Relaxed crystal structures

Cu2SeCl (I-42d), relaxed in r2SCAN:
{"group": "I-42d", "cell": {"a": 5.442, "c": 10.883}, "sites": [["Cu", "8d", 0.2389, 0.25, 0.125], ["Se", "4a", 0, 0, 0], ["Cl", "4b", 0, 0, 0.5]]}

Cu2SBr (I-42d), relaxed in r2SCAN:
{"group": "I-42d", "cell": {"a": 5.451, "c": 10.775}, "sites": [["Cu", "8d", 0.1974, 0.25, 0.125], ["S", "4a", 0, 0, 0], ["Br", "4b", 0, 0, 0.5]]}
